Relaxed surfaces of GeTi2Al5 (Cmmm)

Miller indices refer to the conventional cell with roughly a = 8.7 Å, b = 5.4 Å, c = 5.4 Å. A slab's termination, or an adsorbate's site, needn't be the most stable one. Unless it was free, the lattice is the bulk crystal's, which may come from another functional.

A (110) slab (15 Al, 3 Ge and 6 Ti atoms), relaxed in PBEsol with the first 8 atoms held:
24
Lattice="5.0809 0 0 0 5.3485 0 0 0 26.0676" pbc="T T F"
Ti 1.407 0 11.897
Al 3.947 1.343 11.897
Al 1.407 2.674 11.897
Al 3.947 4.005 11.897
Ge 2.814 0 14.171
Al 0.273 1.343 14.171
Ti 2.814 2.674 14.171
Al 0.273 4.005 14.171
Al 3.623 2.674 7.203
Al 1.144 1.301 7.283
Al 1.144 4.047 7.283
Ti 3.76 0 7.512
Ge 0.102 0 9.622
Al 2.564 1.347 9.6
Ti 0.006 2.674 9.578
Al 2.564 4.001 9.6
Ti 4.185 0 16.431
Al 1.639 1.333 16.486
Al 4.191 2.674 16.454
Al 1.639 4.015 16.486
Al 3.121 1.367 18.725
Ti 0.516 2.674 18.695
Al 3.121 3.982 18.725
Ge 0.447 0 19.01
